Relaxed surfaces of CuS (F-43m)

Miller indices refer to the conventional cell with roughly a = 5.2 Å. A slab's termination, or an adsorbate's site, needn't be the most stable one. Unless it was free, the lattice is the bulk crystal's, which may come from another functional.

A (311) slab (20 Cu and 20 S atoms), relaxed in r2SCAN with the first 16 atoms held:
40
Lattice="6.3263 0 0 2.1088 6.994 0 0 0 28.5462" pbc="T T F"
Cu 4.218 0.636 11.742
Cu 5.272 4.133 11.742
S 2.109 1.272 12.132
S 3.163 4.769 12.132
Cu 2.109 3.179 13.3
Cu 3.163 6.676 13.3
S 5.272 0.318 13.689
S 6.326 3.815 13.689
Cu 5.272 2.225 14.857
Cu 6.326 5.722 14.857
S 3.163 2.861 15.247
S 4.218 6.358 15.247
Cu 2.109 1.272 16.415
Cu 3.163 4.769 16.415
S 6.326 1.907 16.804
S 7.381 5.404 16.804
S 3.961 0.71 7.13
S 5.015 4.21 7.136
Cu 5.776 0.15 8.043
Cu 6.836 3.67 8.048
Cu 4.336 2.503 8.408
Cu 5.386 6.006 8.413
S 2.272 3.13 9.094
S 3.324 6.628 9.097
Cu 1.054 1.591 10.163
Cu 2.105 5.087 10.162
S 5.27 2.226 10.542
S 6.324 5.724 10.546
Cu 5.33 0.302 18.011
Cu 6.322 3.812 18.003
S 3.202 0.934 18.294
S 4.191 4.447 18.416
Cu 3.213 2.81 19.593
Cu 4.248 6.367 19.557
S 1.085 3.473 19.985
S 2.136 6.939 19.984
Cu 5.863 2.06 20.548
Cu 6.815 5.497 20.491
S 3.897 1.788 21.517
S 5.385 6.82 21.513

A (210) slab (28 Cu and 28 S atoms), relaxed in r2SCAN:
56
Lattice="5.1654 0 0 0 11.5502 0 0 0 30.3103" pbc="T T F"
S 4.448 2.317 7.263
S 0.838 3.558 7.866
Cu 4.714 0.304 8.119
S 3.951 9.871 8.109
Cu 2.615 2.354 8.671
S 3.935 6.231 9.106
S 1.372 0.586 9.346
Cu 4.743 8.246 9.294
Cu 0.153 4.52 9.793
Cu 2.68 10.401 9.871
Cu 2.712 4.64 9.996
S 1.33 8.714 10.51
S 3.873 2.799 10.564
Cu 2.678 6.991 10.938
Cu 0.101 1.07 11.111
S 1.268 5.237 11.628
S 3.855 10.988 11.717
Cu 2.549 3.431 12.293
Cu 0.036 9.268 12.262
S 3.867 7.538 12.778
S 1.274 1.725 12.889
Cu 5.116 5.818 13.415
Cu 2.59 0.007 13.455
S 3.881 4.048 13.985
S 1.295 9.826 14.019
Cu 2.593 8.088 14.539
Cu 5.144 2.321 14.616
S 1.3 6.357 15.112
S 3.883 0.574 15.198
Cu 2.561 4.609 15.695
Cu 0.01 10.393 15.772
S 1.298 2.882 16.325
S 3.877 8.654 16.291
Cu 2.533 1.112 16.895
Cu 0.007 6.923 16.856
S 3.857 5.206 17.421
S 1.284 10.943 17.532
Cu 5.131 3.499 18.017
Cu 2.618 9.213 18.048
S 1.273 7.493 18.594
S 3.851 1.693 18.682
Cu 2.684 5.86 19.2
Cu 0.095 11.489 19.372
S 1.29 4.131 19.746
S 3.913 9.766 19.8
Cu 0.129 2.29 20.314
Cu 0.098 8.079 20.439
Cu 2.735 2.411 20.517
S 3.955 6.344 20.965
Cu 2.161 10.235 21.016
S 1.352 0.7 21.204
Cu 0.032 4.576 21.639
Cu 2.131 6.626 22.191
S 1.368 8.609 22.201
S 3.421 3.372 22.445
S 1.866 4.614 23.048

A (111) slab (5 Cu and 5 S atoms), relaxed in r2SCAN with the first 2 atoms held:
10
Lattice="3.6525 0 0 -1.8262 3.1632 0 0 0 26.8146" pbc="T T F"
S 0 2.109 13.035
Cu 1.826 1.054 13.78
S 1.826 1.054 7.18
Cu 0 0 7.799
S 0 0 10.065
Cu 0 2.109 10.81
S 1.826 1.054 16.008
Cu 0 0 16.874
Cu 0 2.109 18.703
S 0 0 19.207

A (211) slab (30 Cu and 30 S atoms), relaxed in r2SCAN with the first 28 atoms held:
60
Lattice="7.305 0 0 0 8.9468 0 0 0 28.9014" pbc="T T F"
S 0 3.728 11.288
S 3.652 3.728 11.288
Cu 0 5.965 11.288
Cu 3.652 5.965 11.288
S 1.826 0.746 12.342
S 5.479 0.746 12.342
Cu 1.826 2.982 12.342
Cu 5.479 2.982 12.342
Cu 0 0 13.396
Cu 3.652 0 13.396
S 0 6.71 13.396
S 3.652 6.71 13.396
S 1.826 3.728 14.451
S 5.479 3.728 14.451
Cu 1.826 5.965 14.451
Cu 5.479 5.965 14.451
S 0 0.746 15.505
S 3.652 0.746 15.505
Cu 0 2.982 15.505
Cu 3.652 2.982 15.505
Cu 1.826 0 16.559
Cu 5.479 0 16.559
S 1.826 6.71 16.559
S 5.479 6.71 16.559
S 0 3.728 17.614
S 3.652 3.728 17.614
Cu 0 5.965 17.614
Cu 3.652 5.965 17.614
S 0.009 6.518 6.797
S 3.637 6.527 6.805
Cu 5.476 5.926 7.96
Cu 1.822 6.003 7.966
S 5.477 3.747 8.086
Cu 4.154 8.141 8.078
Cu 6.826 8.147 8.062
S 1.824 3.808 8.173
Cu 3.654 3.093 9.106
Cu 7.3 3.092 9.106
S 0.022 0.876 9.281
S 3.629 0.877 9.281
S 1.827 6.676 10.19
S 5.478 6.665 10.191
Cu 1.826 8.918 10.236
Cu 5.477 8.921 10.242
S 1.827 0.797 18.598
S 5.48 0.72 18.706
Cu 1.827 3.047 18.772
Cu 5.479 3.005 18.771
S 3.677 6.778 19.744
S 7.282 6.778 19.744
Cu 0.016 0.071 19.776
Cu 3.639 0.071 19.777
Cu 5.48 5.676 20.271
Cu 1.827 5.769 20.252
Cu 3.662 2.426 21.031
Cu 7.303 2.429 21.03
S 5.482 3.642 21.017
S 1.83 3.728 20.953
S 0.802 0.546 21.871
S 2.854 0.545 21.872

A (110) slab (9 Cu and 9 S atoms), relaxed in r2SCAN:
18
Lattice="3.6525 0 0 0 5.1654 0 0 0 28.75" pbc="T T F"
S 1.826 1.256 6.922
Cu 0 0.268 7.508
Cu 1.826 2.487 8.768
S 0 3.806 8.934
S 1.826 1.294 10.704
Cu 0 5.144 10.74
Cu 1.826 2.559 12.532
S 0 3.853 12.552
S 1.826 1.281 14.375
Cu 0 5.162 14.375
Cu 1.826 2.559 16.218
S 0 3.853 16.198
S 1.826 1.294 18.046
Cu 0 5.144 18.01
S 0 3.806 19.816
Cu 1.826 2.487 19.982
Cu 0 0.268 21.242
S 1.826 1.256 21.828

A (331) slab (13 Cu and 13 S atoms), relaxed in r2SCAN with the first 10 atoms held:
26
Lattice="3.6525 0 0 1.8262 7.9604 0 0 0 28.6566" pbc="T T F"
S 3.652 5.028 11.81
Cu 1.826 3.771 12.106
S 0 0 12.995
Cu 3.652 6.704 13.291
S 1.826 2.933 14.18
Cu 3.652 1.676 14.476
S 3.652 5.866 15.365
Cu 1.826 4.609 15.661
S 3.652 0.838 16.55
Cu 3.652 7.541 16.846
S 1.826 1.263 6.961
Cu 3.652 0.427 7.707
S 3.652 4.147 8.344
Cu 1.826 2.924 8.46
S 1.826 7.097 9.444
Cu 3.652 5.838 9.719
S 1.826 2.116 10.606
Cu 3.652 0.855 10.94
S 1.826 3.743 17.707
Cu 3.652 2.476 18.106
S 3.652 6.576 18.868
Cu 1.826 5.33 19.338
Cu 1.826 0.53 19.865
S 3.652 1.654 20.264
Cu 3.652 3.677 21.062
S 1.826 4.723 21.476
